Relaxed structures from a DFT study of a Si dangling bond (backed by two N and one O) near the interface of Si4O5N2 on Si(001)

They can include metastable forms and reference structures, such as a clean host or a free molecule. Learned potentials proposed many of the starting structures, and made any amorphous part.

A reaction's end (H7N22O55Si154, net moment 1 μB), relaxed in r2SCAN:
238
Lattice="11.5491 0 0 0 11.5491 0 -0.5436 -0.5228 28.8671" pbc="T T T"
O 10.923 7.298 0.166
O 0.408 11.345 0.273
O 3.31 11.315 0.293
Si 10.316 11.418 0.502
Si 9.306 3.84 0.565
O 5.168 6.023 0.571
Si 4.582 7.531 0.632
Si 4.949 11.252 0.62
Si 2.205 3.559 0.653
Si 5.204 3.287 0.827
Si 9.481 7.447 1.02
Si 2.284 7.583 1.006
Si 1.855 11.347 1.104
Si 9.567 1.786 1.804
O 5.584 8.083 1.789
Si 5.482 5.241 2.028
Si 1.798 5.522 2.015
Si 9.557 9.584 1.96
Si 5.491 1.455 2.123
Si 1.844 1.822 2.218
Si 9.384 5.507 2.227
Si 5.545 9.663 2.274
Si 1.825 9.421 2.365
Si 7.589 1.719 3.252
Si 11.361 1.854 3.401
Si 7.394 5.604 3.413
Si 11.41 5.556 3.423
Si 7.621 9.651 3.386
Si 3.656 5.558 3.495
Si 11.347 9.451 3.508
Si 3.702 1.721 3.619
Si 3.697 9.558 3.724
Si 7.494 3.646 4.73
Si 7.503 7.608 4.704
Si 7.587 -0.066 4.813
Si 11.357 7.495 4.81
Si 11.369 11.444 4.778
Si 3.702 3.683 4.906
Si 11.381 3.698 4.852
Si 3.7 7.509 4.869
Si 3.648 11.441 5.039
Si 9.41 7.529 6.135
Si 9.481 -0.11 6.187
Si 1.748 3.681 6.229
Si 5.643 3.672 6.212
Si 9.415 3.697 6.155
Si 1.737 7.531 6.183
Si 5.642 7.553 6.181
Si 1.675 11.429 6.245
Si 5.66 11.424 6.216
Si 5.644 5.623 7.547
Si 9.421 5.624 7.534
Si 1.71 9.471 7.53
Si 5.617 9.48 7.546
Si 9.444 9.476 7.504
Si 1.726 1.778 7.603
Si 5.623 1.765 7.588
Si 9.455 1.791 7.562
Si 1.743 5.624 7.571
Si 3.677 1.751 8.918
Si 7.536 1.758 8.936
Si 3.695 5.631 8.914
Si 7.532 5.628 8.943
Si 11.354 5.627 8.922
Si 3.648 9.493 8.87
Si 7.538 9.489 8.904
Si 11.357 9.484 8.9
Si 11.364 1.777 8.95
Si -0.179 -0.16 10.308
Si 3.654 -0.17 10.282
Si 7.521 -0.162 10.316
Si -0.174 3.692 10.292
Si 3.679 3.675 10.26
Si 7.519 3.679 10.272
Si -0.177 7.585 10.268
Si 3.656 7.592 10.254
Si 7.529 7.581 10.274
Si 9.435 3.642 11.614
Si 1.767 3.655 11.637
Si 5.594 3.682 11.622
Si 1.744 7.56 11.648
Si 9.46 7.608 11.622
Si 5.581 7.659 11.602
Si 1.757 -0.17 11.684
Si 5.561 -0.161 11.655
Si 9.452 -0.154 11.679
Si 9.48 5.615 12.836
Si 5.533 5.692 12.838
Si 5.553 1.756 13.012
Si 1.745 5.59 12.958
Si 1.74 1.752 13.064
Si 9.435 1.759 13.057
Si 1.793 9.462 13.072
Si 5.608 9.524 13.104
Si 9.442 9.495 13.073
Si 7.511 5.766 14.035
Si -0.221 5.444 14.256
Si 3.689 5.669 14.302
Si -0.194 1.709 14.447
Si 7.468 1.722 14.382
Si 3.671 1.81 14.442
Si -0.16 9.42 14.401
Si 3.702 9.464 14.519
Si 7.547 9.627 14.513
Si 7.315 3.855 15.286
Si -0.136 7.369 15.542
Si 7.519 7.547 15.575
Si 3.6 3.807 15.748
Si -0.203 -0.24 15.817
Si 3.729 -0.106 15.825
Si -0.272 3.617 15.838
Si 3.715 7.478 15.857
Si 7.608 -0.021 16.059
Si 9.055 3.849 16.743
Si 5.61 4.445 16.795
Si 9.465 7.084 16.767
Si 5.762 6.793 16.905
Si 1.681 6.875 16.924
Si 1.734 0.179 17.023
H 1.716 1.676 17.066
Si 1.691 4.377 17.06
Si 5.573 -0.048 17.321
N 9.254 5.425 17.417
Si 9.658 -0.042 17.476
O 8.291 2.766 17.801
O 1.398 7.855 18.238
O 5.363 10.114 18.264
N 5.638 1.344 18.446
O 6.023 3.967 18.359
N 9.707 7.625 18.44
O 10.219 1.111 18.547
O 6.262 7.001 18.505
O 9.437 10.239 18.49
Si 6.883 2.611 18.611
O 1.968 3.725 18.562
Si 9.669 5.989 18.942
Si 1.827 -0.051 19.353
Si 9.38 8.944 19.441
O 11.092 5.437 19.477
N 3.541 -0.107 19.646
Si 4.417 9.953 19.592
Si 1.799 8.371 19.701
O 3.438 8.631 19.661
Si 4.526 1.324 19.8
Si 7.192 7.08 19.803
Si 10.85 1.323 20.039
N 1.029 1.489 19.96
Si 1.905 3.038 20.028
O 7.374 2.35 20.128
N 8.432 5.907 20.132
N 7.782 8.659 20.075
N 1.18 9.983 20.059
H 4.979 7.026 20.414
N 3.47 2.531 20.578
O 1.35 7.089 20.687
O 7.548 -0.279 20.805
Si 0.425 5.695 20.82
O 10.36 9.028 20.782
O 10.595 -0.005 20.921
O 10.126 2.505 20.898
O 5.795 6.769 20.882
O 5.404 9.697 20.864
O 1.302 4.293 20.983
Si 7.011 9.782 21.102
Si 7.027 1.21 21.243
Si -0.105 10.2 21.188
N 5.349 1.154 21.358
Si 8.999 5.651 21.743
H 5.668 6.969 21.883
N 10.725 5.886 22.028
H 2.874 0.538 22.098
Si 3.86 1.619 22.082
O 8.603 4.167 22.233
Si 9.24 2.678 22.268
O 7.98 1.664 22.468
O 8.052 6.738 22.507
O 7.341 9.328 22.643
O 0.546 10.381 22.671
O 5.685 7.45 23.326
Si 7.308 7.88 23.361
O 3.943 2.061 23.649
O 10.169 2.463 23.561
Si 10.957 6.173 23.718
H 1.153 4.645 23.767
O 10.8 7.755 24.07
Si 1.015 10.906 24.161
N 0.855 5.459 24.291
O 3.254 8.095 24.297
O 2.524 -0.06 24.368
H 7.133 4.328 24.366
O 9.625 5.549 24.427
O 0.062 0.573 24.617
Si 4.724 7.52 24.683
Si 3.589 1.049 24.92
Si 10.492 1.685 24.942
N 7.86 7.758 24.946
N 0.889 9.49 25.109
N 7.12 4.955 25.158
O 4.631 6.024 25.32
Si 8.394 6.075 25.341
Si 10.917 8.767 25.347
O 4.927 0.277 25.408
O 9.799 9.927 25.425
Si 2.211 8.509 25.509
O 9.215 0.933 25.595
N 5.399 8.621 25.801
O 11.008 2.809 25.966
Si 1.354 5.549 25.952
N 7.283 10.561 26.02
O 3.036 1.955 26.136
Si 7.073 8.846 26.062
Si 5.743 5.138 26.158
O 1.823 7.081 26.166
Si 8.912 11.029 26.246
O 2.491 4.476 26.367
O 2.98 9.391 26.606
Si 5.937 -0.072 26.652
O 10.895 7.921 26.717
N 5.104 3.677 26.782
Si 3.408 3.294 27.016
N 0.017 5.265 27.001
N 8.886 6.161 26.952
Si 4.46 9.104 27.161
O 6.495 1.307 27.29
Si -0.383 3.624 27.351
O 6.305 6.053 27.384
Si 10.477 6.52 27.436
O 7.461 8.383 27.568
O 9.235 11.016 27.831
Si 6.086 2.76 27.932
N 5.108 10.535 27.866
Si 7.635 6.793 27.965
O 0.746 2.838 28.18
O 4.362 7.87 28.175
O 9.901 3.603 28.317
O 7.449 3.457 28.451
H 1.227 7.302 28.513
N 3.201 2.997 28.723

A reaction's end (H7N22O55Si154, net moment 1 μB), relaxed in r2SCAN:
238
Lattice="11.5491 0 0 0 11.5491 0 -0.5436 -0.5228 28.8671" pbc="T T T"
O 10.926 7.296 0.165
O 0.404 11.348 0.295
O 3.311 11.32 0.318
Si 10.309 11.418 0.498
Si 2.202 3.557 0.646
Si 9.308 3.842 0.563
O 5.155 6.023 0.585
Si 4.577 7.534 0.647
Si 4.953 11.252 0.623
Si 5.201 3.283 0.822
Si 9.482 7.446 1.01
Si 2.278 7.586 1.009
Si 1.853 11.349 1.116
Si 9.568 1.788 1.807
O 5.566 8.072 1.827
Si 5.477 5.236 2.031
Si 1.798 5.523 2.015
Si 9.559 9.58 1.959
Si 5.491 1.457 2.13
Si 1.843 1.826 2.225
Si 9.386 5.511 2.226
Si 5.542 9.661 2.281
Si 1.823 9.42 2.373
Si 7.589 1.719 3.258
Si 11.359 1.857 3.406
Si 7.395 5.602 3.412
Si 11.41 5.555 3.424
Si 7.622 9.65 3.387
Si 3.654 5.558 3.498
Si 11.344 9.453 3.51
Si 3.702 1.722 3.624
Si 3.695 9.562 3.732
Si 7.5 3.647 4.73
Si 7.502 7.607 4.701
Si 7.586 -0.068 4.814
Si 11.359 7.495 4.807
Si 11.367 11.446 4.777
Si 3.703 3.684 4.909
Si 11.383 3.7 4.855
Si 3.702 7.509 4.868
Si 3.646 11.444 5.043
Si 9.41 7.529 6.132
Si 9.481 -0.108 6.187
Si 1.75 3.68 6.23
Si 5.646 3.67 6.211
Si 9.418 3.698 6.158
Si 1.739 7.531 6.181
Si 5.643 7.552 6.18
Si 1.672 11.432 6.246
Si 5.66 11.424 6.216
Si 5.65 5.623 7.549
Si 9.421 5.626 7.537
Si 1.711 9.472 7.528
Si 5.619 9.479 7.546
Si 9.446 9.476 7.504
Si 1.728 1.777 7.604
Si 5.627 1.764 7.589
Si 9.457 1.79 7.565
Si 1.747 5.625 7.572
Si 3.68 1.751 8.916
Si 7.538 1.757 8.938
Si 11.37 1.777 8.949
Si 3.698 5.63 8.912
Si 7.535 5.627 8.946
Si 11.357 5.628 8.921
Si 3.649 9.494 8.865
Si 7.54 9.488 8.904
Si 11.36 9.483 8.897
Si 3.66 7.595 10.249
Si -0.171 -0.162 10.303
Si 3.659 -0.169 10.279
Si 7.525 -0.161 10.315
Si -0.17 3.69 10.287
Si 3.682 3.674 10.257
Si 7.523 3.679 10.273
Si -0.171 7.586 10.266
Si 7.533 7.581 10.275
Si 9.443 3.636 11.608
Si 1.77 3.655 11.637
Si 5.596 3.681 11.624
Si 9.466 7.606 11.622
Si 5.583 7.66 11.604
Si 1.763 -0.172 11.683
Si 5.564 -0.16 11.656
Si 9.46 -0.155 11.673
Si 1.748 7.56 11.651
Si 9.492 5.607 12.825
Si 5.535 5.693 12.839
Si 5.56 1.756 13.015
Si 1.756 5.588 12.961
Si 1.741 1.75 13.063
Si 9.444 1.756 13.053
Si 1.801 9.463 13.077
Si 5.612 9.525 13.104
Si 9.453 9.497 13.065
Si 7.525 5.762 14.013
Si -0.215 5.44 14.249
Si 3.695 5.674 14.307
Si -0.191 1.702 14.448
Si 7.479 1.722 14.378
Si 3.671 1.808 14.438
Si -0.155 9.418 14.399
Si 3.711 9.46 14.524
Si 7.557 9.632 14.498
Si 7.33 3.858 15.277
Si -0.133 7.364 15.533
Si 7.539 7.544 15.538
Si 3.607 3.807 15.744
Si -0.199 -0.247 15.822
Si 3.729 -0.105 15.823
Si -0.268 3.614 15.835
Si 3.732 7.477 15.871
Si 7.61 -0.017 16.057
Si 9.063 3.864 16.747
Si 5.62 4.444 16.788
Si 9.471 7.091 16.775
Si 5.801 6.796 16.896
Si 1.682 6.883 16.929
Si 1.737 0.172 17.028
H 1.721 1.672 17.035
Si 1.699 4.375 17.063
Si 5.572 -0.044 17.323
N 9.279 5.433 17.41
Si 9.655 -0.052 17.491
O 8.3 2.761 17.776
O 1.364 7.846 18.231
O 5.362 10.118 18.24
O 6.042 3.959 18.336
N 5.641 1.35 18.431
O 6.436 6.991 18.392
N 9.739 7.644 18.419
O 10.23 1.107 18.538
O 1.972 3.711 18.549
O 9.399 10.239 18.49
Si 6.897 2.604 18.604
Si 9.679 6.013 18.948
Si 1.83 -0.049 19.364
Si 9.336 8.93 19.443
O 11.116 5.456 19.456
N 3.546 -0.094 19.624
O 3.398 8.682 19.574
Si 4.415 9.949 19.576
Si 1.793 8.381 19.689
Si 4.529 1.33 19.795
Si 7.097 7.026 19.864
Si 10.854 1.328 20.04
N 1.031 1.493 19.954
Si 1.911 3.044 20.03
O 7.405 2.313 20.105
N 8.467 5.92 20.128
N 7.757 8.63 20.067
N 1.161 9.995 20.054
N 3.472 2.534 20.574
O 1.34 7.11 20.683
O 7.545 -0.308 20.816
Si 0.431 5.708 20.813
O 5.829 6.652 20.776
O 10.339 9.035 20.773
O 10.588 0.005 20.924
O 10.133 2.514 20.89
O 5.383 9.731 20.854
O 1.308 4.3 20.97
Si 6.99 9.744 21.095
Si 7.042 1.185 21.235
Si -0.125 10.198 21.183
N 5.361 1.171 21.346
Si 9.002 5.652 21.73
H 5.663 6.798 21.714
N 10.738 5.873 22.029
H 2.891 0.54 22.095
Si 3.874 1.626 22.077
O 8.613 4.166 22.24
Si 9.244 2.681 22.261
O 7.991 1.657 22.456
H 3.727 5.045 22.575
O 8.103 6.721 22.561
O 7.31 9.302 22.642
O 0.529 10.375 22.671
O 5.677 7.427 23.383
Si 7.276 7.849 23.352
O 10.176 2.452 23.554
O 3.953 2.054 23.651
H 1.268 4.745 23.722
Si 10.959 6.166 23.715
O 10.797 7.752 24.067
Si 1.01 10.896 24.157
H 7.09 4.385 24.34
N 0.862 5.467 24.303
O 3.246 8.094 24.33
O 2.52 -0.065 24.367
O 9.651 5.54 24.466
O 0.062 0.564 24.626
Si 4.719 7.516 24.7
Si 3.587 1.041 24.915
Si 10.491 1.679 24.934
N 7.86 7.76 24.948
N 0.886 9.487 25.118
N 7.116 4.96 25.17
Si 8.396 6.085 25.334
Si 10.912 8.76 25.34
O 4.921 0.271 25.419
O 4.61 6.03 25.374
O 9.799 9.926 25.43
Si 2.205 8.507 25.533
O 9.212 0.933 25.595
N 5.392 8.622 25.827
O 11.004 2.798 25.969
Si 1.356 5.553 25.957
N 7.281 10.559 26.03
O 3.037 1.95 26.136
Si 7.071 8.84 26.058
Si 5.741 5.146 26.171
O 1.822 7.081 26.205
Si 8.91 11.027 26.24
O 2.485 4.473 26.384
O 2.968 9.388 26.641
Si 5.937 -0.075 26.654
O 10.887 7.919 26.717
N 5.104 3.675 26.791
Si 3.408 3.29 27.01
N 0.014 5.262 27.005
N 8.878 6.156 26.957
Si 4.457 9.108 27.173
O 6.497 1.303 27.3
Si -0.387 3.622 27.343
O 6.301 6.04 27.418
Si 10.47 6.517 27.429
O 7.459 8.385 27.574
O 9.236 11.022 27.832
Si 6.086 2.757 27.927
N 5.106 10.543 27.88
Si 7.633 6.795 27.961
O 0.733 2.833 28.188
O 4.371 7.889 28.213
O 9.9 3.6 28.321
O 7.441 3.451 28.471
H 1.22 7.308 28.519
N 3.197 2.99 28.725

A reaction's end (H7N22O55Si154, net moment 1 μB), relaxed in r2SCAN:
238
Lattice="11.5491 0 0 0 11.5491 0 -0.5436 -0.5228 28.8671" pbc="T T T"
O 10.916 7.294 0.16
O 3.308 11.328 0.331
O 0.4 11.352 0.298
Si 10.305 11.419 0.494
Si 9.3 3.843 0.564
O 5.146 6.025 0.591
Si 4.95 11.258 0.633
Si 2.195 3.558 0.651
Si 4.57 7.536 0.659
Si 5.194 3.282 0.823
Si 9.473 7.449 1.003
Si 2.27 7.587 1.015
Si 1.848 11.352 1.121
Si 9.563 1.79 1.806
O 5.552 8.069 1.846
Si 5.472 5.234 2.033
Si 1.793 5.524 2.019
Si 9.556 9.581 1.956
Si 5.488 1.461 2.138
Si 1.838 1.828 2.231
Si 9.382 5.515 2.224
Si 5.537 9.663 2.288
Si 1.819 9.422 2.377
Si 7.588 1.721 3.26
Si 11.354 1.859 3.408
Si 7.392 5.603 3.41
Si 11.405 5.557 3.424
Si 7.621 9.651 3.386
Si 3.65 5.559 3.502
Si 11.339 9.455 3.51
Si 3.697 1.725 3.629
Si 3.69 9.566 3.737
Si 7.499 3.649 4.73
Si 7.501 7.607 4.699
Si 7.585 -0.067 4.814
Si 11.357 7.497 4.807
Si 11.364 11.448 4.778
Si 3.7 3.687 4.912
Si 11.379 3.702 4.856
Si 3.7 7.512 4.869
Si 3.643 11.447 5.048
Si 9.409 7.53 6.131
Si 9.479 -0.107 6.188
Si 1.747 3.682 6.231
Si 5.646 3.671 6.21
Si 9.416 3.7 6.158
Si 1.737 7.533 6.181
Si 5.643 7.554 6.178
Si 1.669 11.434 6.247
Si 5.66 11.425 6.216
Si 5.652 5.625 7.546
Si 9.421 5.628 7.535
Si 1.711 9.474 7.528
Si 5.62 9.48 7.545
Si 9.447 9.477 7.503
Si 1.727 1.78 7.605
Si 5.629 1.766 7.587
Si 9.457 1.792 7.564
Si 1.747 5.628 7.572
Si 3.682 1.752 8.913
Si 7.54 1.759 8.937
Si 11.369 1.779 8.949
Si 3.7 5.632 8.909
Si 7.536 5.629 8.944
Si 11.357 5.631 8.919
Si 3.651 9.495 8.863
Si 7.541 9.489 8.903
Si 11.36 9.484 8.896
Si 3.664 7.596 10.246
Si -0.17 -0.161 10.301
Si 3.663 -0.168 10.276
Si 7.529 -0.16 10.313
Si -0.169 3.693 10.284
Si 3.688 3.676 10.252
Si 7.526 3.681 10.27
Si -0.169 7.587 10.264
Si 7.536 7.582 10.274
Si 9.445 3.64 11.607
Si 1.775 3.658 11.628
Si 5.601 3.683 11.621
Si 1.751 7.561 11.647
Si 9.469 7.607 11.62
Si 5.587 7.66 11.601
Si 1.767 -0.17 11.678
Si 5.569 -0.159 11.654
Si 9.463 -0.154 11.672
Si 9.495 5.61 12.826
Si 5.542 5.694 12.836
Si 5.567 1.758 13.011
Si 9.449 1.759 13.049
Si 1.76 5.587 12.953
Si 1.749 1.755 13.052
Si 1.806 9.464 13.071
Si 5.619 9.525 13.101
Si 9.457 9.497 13.064
Si 7.529 5.765 14.017
Si -0.207 5.438 14.244
Si 3.698 5.671 14.299
Si -0.18 1.709 14.436
Si 7.485 1.723 14.375
Si 3.676 1.812 14.431
Si -0.148 9.42 14.394
Si 3.715 9.463 14.516
Si 7.563 9.63 14.499
Si 7.337 3.858 15.275
Si -0.119 7.364 15.524
Si 7.548 7.545 15.549
Si 3.615 3.808 15.741
Si -0.184 -0.237 15.807
Si 3.735 -0.101 15.812
Si -0.259 3.613 15.832
Si 3.736 7.476 15.857
Si 7.623 -0.016 16.053
Si 9.071 3.858 16.744
Si 5.629 4.444 16.786
Si 9.49 7.082 16.767
Si 5.796 6.8 16.892
Si 1.692 6.88 16.924
Si 1.748 0.172 17.023
H 1.732 1.671 17.039
Si 1.708 4.371 17.063
Si 5.579 -0.042 17.308
N 9.291 5.428 17.409
Si 9.68 -0.041 17.475
O 8.305 2.758 17.773
O 1.384 7.847 18.227
O 5.356 10.109 18.209
O 6.048 3.957 18.336
N 5.648 1.344 18.426
O 6.35 7.013 18.425
N 9.773 7.635 18.407
O 10.244 1.116 18.53
O 1.986 3.709 18.549
O 9.466 10.235 18.462
Si 6.903 2.599 18.602
Si 9.706 6.007 18.944
Si 1.842 -0.056 19.36
Si 9.382 8.934 19.42
O 11.137 5.444 19.457
N 3.558 -0.107 19.616
O 3.424 8.651 19.589
Si 4.426 9.941 19.553
Si 1.805 8.37 19.691
Si 4.541 1.319 19.793
Si 7.15 7.047 19.829
N 1.045 1.484 19.95
Si 10.867 1.321 20.035
Si 1.924 3.035 20.028
N 7.796 8.65 20.013
O 7.409 2.306 20.102
N 8.487 5.928 20.119
N 1.187 9.986 20.055
N 3.485 2.521 20.571
O 1.362 7.094 20.68
O 7.556 -0.317 20.806
Si 0.442 5.695 20.821
H 5.149 7.031 20.84
O 10.37 9.023 20.76
O 5.409 9.694 20.812
O 10.605 -0.008 20.909
O 10.147 2.502 20.889
O 1.325 4.289 20.972
O 6.039 6.688 20.95
Si 7.016 9.727 21.072
Si 7.052 1.174 21.232
Si -0.104 10.19 21.183
N 5.371 1.153 21.343
Si 9.008 5.648 21.732
N 10.748 5.864 22.029
H 2.904 0.523 22.09
Si 3.884 1.612 22.077
O 8.62 4.156 22.217
Si 9.253 2.674 22.258
O 8.003 1.644 22.45
H 3.77 5.093 22.617
O 8.139 6.703 22.589
O 7.31 9.261 22.605
O 0.54 10.368 22.671
Si 7.218 7.805 23.32
O 5.629 7.445 23.413
O 3.954 2.046 23.648
O 10.178 2.455 23.555
H 1.275 4.752 23.731
Si 10.956 6.164 23.721
O 10.796 7.752 24.064
Si 1.007 10.893 24.163
H 7.054 4.401 24.332
N 0.861 5.471 24.311
O 2.516 -0.066 24.37
O 3.221 8.103 24.356
O 9.652 5.535 24.476
O 0.054 0.561 24.618
Si 4.697 7.524 24.723
Si 3.582 1.041 24.918
Si 10.488 1.677 24.934
N 7.828 7.754 24.928
N 0.872 9.492 25.133
N 7.101 4.963 25.171
Si 8.381 6.093 25.32
Si 10.898 8.759 25.338
O 4.914 0.273 25.427
O 4.587 6.039 25.405
O 9.785 9.924 25.424
O 9.207 0.931 25.593
Si 2.188 8.512 25.561
N 5.372 8.634 25.846
O 11.006 2.791 25.972
Si 1.348 5.556 25.967
Si 7.057 8.837 26.043
N 7.271 10.56 26.028
O 3.029 1.956 26.133
Si 5.73 5.153 26.177
O 1.805 7.084 26.229
Si 8.899 11.026 26.237
O 2.474 4.474 26.395
Si 5.933 -0.074 26.659
O 10.872 7.918 26.715
O 2.949 9.391 26.673
N 5.096 3.676 26.796
N 8.864 6.157 26.948
Si 3.401 3.291 27.013
N 0.002 5.259 27.007
Si 4.446 9.117 27.191
O 6.496 1.306 27.3
Si -0.396 3.619 27.344
O 6.291 6.039 27.429
Si 10.454 6.513 27.423
O 7.457 8.388 27.561
O 9.233 11.022 27.829
Si 6.079 2.757 27.928
N 5.099 10.554 27.892
Si 7.625 6.801 27.953
O 0.72 2.833 28.198
O 4.37 7.902 28.236
O 9.885 3.594 28.312
O 7.428 3.455 28.482
H 1.208 7.31 28.527
N 3.189 2.987 28.728

A reaction's end (H7N22O55Si154, net moment 1 μB), relaxed in r2SCAN:
238
Lattice="11.5491 0 0 0 11.5491 0 -0.5436 -0.5228 28.8671" pbc="T T T"
O 10.902 7.285 0.149
O 0.396 11.349 0.297
O 3.304 11.322 0.319
Si 10.301 11.414 0.495
Si 9.296 3.84 0.566
O 5.152 6.021 0.59
Si 4.573 7.532 0.646
Si 4.947 11.247 0.62
Si 2.196 3.557 0.654
Si 5.196 3.281 0.823
Si 9.46 7.442 0.992
Si 2.272 7.586 1.008
Si 1.847 11.35 1.116
Si 9.56 1.786 1.808
O 5.55 8.069 1.836
Si 5.471 5.233 2.036
Si 1.791 5.525 2.019
Si 9.549 9.574 1.953
Si 5.485 1.453 2.131
Si 1.837 1.825 2.231
Si 9.375 5.514 2.224
Si 5.531 9.661 2.284
Si 1.817 9.42 2.374
Si 7.582 1.718 3.26
Si 11.351 1.857 3.409
Si 7.388 5.603 3.416
Si 11.4 5.559 3.424
Si 7.615 9.65 3.386
Si 3.647 5.559 3.504
Si 11.336 9.452 3.508
Si 3.697 1.722 3.628
Si 3.686 9.565 3.737
Si 7.494 3.648 4.733
Si 7.495 7.609 4.703
Si 7.581 -0.068 4.816
Si 11.352 7.498 4.81
Si 11.36 11.446 4.78
Si 3.696 3.685 4.913
Si 11.375 3.703 4.856
Si 3.695 7.512 4.873
Si 3.638 11.447 5.051
Si 9.404 7.533 6.136
Si 9.475 -0.106 6.192
Si 1.742 3.683 6.236
Si 5.641 3.673 6.215
Si 9.412 3.701 6.162
Si 1.731 7.535 6.186
Si 5.638 7.557 6.184
Si 5.655 11.427 6.22
Si 1.663 -0.113 6.253
Si 9.416 5.631 7.54
Si 1.705 9.476 7.536
Si 9.442 9.48 7.511
Si 1.719 1.783 7.614
Si 5.623 1.768 7.593
Si 9.452 1.794 7.571
Si 1.741 5.63 7.578
Si 5.646 5.628 7.551
Si 5.614 9.483 7.552
Si 3.677 1.757 8.922
Si 7.533 1.763 8.945
Si 3.696 5.637 8.915
Si 7.531 5.634 8.95
Si 11.351 5.635 8.927
Si 3.646 9.499 8.871
Si 7.535 9.493 8.911
Si 11.354 9.488 8.907
Si 11.36 1.784 8.963
Si -0.178 -0.158 10.317
Si 3.658 -0.164 10.285
Si 7.521 -0.155 10.322
Si -0.179 3.702 10.299
Si 3.683 3.683 10.262
Si 7.519 3.687 10.278
Si -0.177 7.59 10.276
Si 3.659 7.6 10.255
Si 7.529 7.587 10.282
Si 1.77 3.666 11.637
Si 5.596 3.693 11.633
Si 9.431 3.654 11.624
Si 9.459 7.612 11.634
Si 5.581 7.667 11.612
Si 1.763 -0.165 11.689
Si 5.563 -0.154 11.666
Si 9.451 -0.15 11.689
Si 1.746 7.566 11.657
Si 9.471 5.623 12.853
Si 5.535 5.704 12.854
Si 5.562 1.766 13.021
Si 1.754 5.594 12.966
Si 1.747 1.763 13.061
Si 9.44 1.769 13.061
Si 1.804 9.469 13.083
Si 5.614 9.53 13.116
Si 9.444 9.499 13.082
Si 7.507 5.788 14.061
Si -0.217 5.446 14.251
Si 3.692 5.681 14.316
Si -0.184 1.717 14.442
Si 7.477 1.734 14.389
Si 3.673 1.821 14.442
Si -0.152 9.429 14.4
Si 3.713 9.467 14.534
Si 7.552 9.629 14.528
Si 7.321 3.868 15.299
Si -0.128 7.373 15.527
Si 7.515 7.558 15.621
Si -0.179 -0.228 15.811
Si 3.739 -0.092 15.824
Si -0.267 3.62 15.838
Si 3.611 3.816 15.755
Si 3.73 7.481 15.883
Si 7.624 -0.006 16.065
Si 9.066 3.866 16.754
Si 5.619 4.452 16.821
Si 9.487 7.094 16.779
Si 1.677 6.889 16.932
Si 1.751 0.181 17.033
H 1.732 1.679 17.046
Si 5.763 6.806 16.986
Si 1.698 4.381 17.067
Si 5.585 -0.034 17.32
N 9.291 5.436 17.412
Si 9.69 -0.031 17.48
O 8.305 2.769 17.79
O 1.363 7.854 18.234
O 5.363 10.115 18.214
N 5.657 1.345 18.445
O 6.037 3.955 18.368
N 9.785 7.639 18.418
O 10.253 1.127 18.534
O 9.492 10.24 18.463
Si 6.907 2.603 18.623
O 1.98 3.719 18.553
O 6.234 6.976 18.568
Si 9.712 6.01 18.947
Si 1.85 -0.05 19.369
Si 9.401 8.942 19.424
O 11.146 5.445 19.453
N 3.564 -0.099 19.629
O 3.415 8.669 19.561
Si 4.428 9.941 19.557
Si 1.806 8.38 19.691
Si 4.547 1.321 19.809
Si 7.142 7.066 19.921
Si 10.876 1.327 20.039
N 1.056 1.492 19.958
Si 1.928 3.045 20.031
N 7.807 8.68 20.008
O 7.415 2.32 20.123
N 8.498 5.919 20.123
N 1.19 9.995 20.063
N 3.502 2.553 20.567
O 1.364 7.104 20.682
O 7.551 -0.297 20.815
Si 0.448 5.706 20.818
O 10.379 9.026 20.769
O 5.41 9.7 20.818
O 10.609 -0.003 20.911
O 10.157 2.505 20.895
O 1.334 4.302 20.977
Si 7.015 9.747 21.07
Si -0.099 10.198 21.189
Si 7.053 1.193 21.254
H 4.887 4.419 21.27
N 5.371 1.169 21.362
Si 9.014 5.634 21.731
N 10.75 5.876 22.024
H 2.891 0.588 22.089
Si 3.896 1.657 22.096
O 5.347 4.579 22.102
O 8.648 4.149 22.234
Si 9.268 2.667 22.269
H 5.277 5.528 22.258
O 8.018 1.642 22.468
O 8.073 6.681 22.54
O 7.307 9.267 22.605
O 0.539 10.376 22.678
O 5.627 7.403 23.349
Si 7.22 7.81 23.308
O 10.203 2.438 23.558
O 3.954 2.056 23.674
H 1.259 4.733 23.73
Si 10.96 6.165 23.713
O 10.799 7.751 24.06
Si 1.014 10.889 24.17
H 7.002 4.445 24.264
N 0.859 5.463 24.306
O 3.222 8.087 24.331
O 2.524 -0.074 24.368
O 9.642 5.54 24.446
O 0.065 0.551 24.648
Si 4.7 7.506 24.685
Si 3.584 1.036 24.924
Si 10.493 1.667 24.944
N 7.826 7.743 24.907
N 7.095 4.947 25.14
N 0.878 9.481 25.129
Si 8.372 6.075 25.304
Si 10.903 8.754 25.337
O 4.917 0.264 25.425
O 4.59 6.023 25.367
O 9.787 9.914 25.425
Si 2.195 8.497 25.543
O 9.208 0.922 25.593
N 5.377 8.617 25.809
O 10.997 2.785 25.982
Si 1.347 5.544 25.962
Si 7.059 8.828 26.025
N 7.273 10.55 26.02
O 3.025 1.935 26.149
Si 5.726 5.134 26.15
O 1.811 7.072 26.217
Si 8.9 11.017 26.236
O 2.472 4.461 26.39
Si 5.935 -0.083 26.655
O 10.873 7.907 26.708
O 2.961 9.374 26.653
N 5.093 3.665 26.788
N 8.86 6.143 26.929
Si 3.399 3.281 27.013
N 0.002 5.253 27.004
Si 4.456 9.097 27.168
O 6.493 1.294 27.306
Si -0.396 3.615 27.351
O 6.287 6.021 27.403
Si 10.449 6.503 27.413
O 7.451 8.371 27.541
O 9.228 11.012 27.829
Si 6.078 2.751 27.923
Si 7.618 6.784 27.935
N 5.103 10.532 27.88
O 0.722 2.829 28.201
O 4.382 7.881 28.213
O 9.891 3.6 28.327
O 7.432 3.447 28.471
H 1.201 7.309 28.524
N 3.19 2.988 28.731
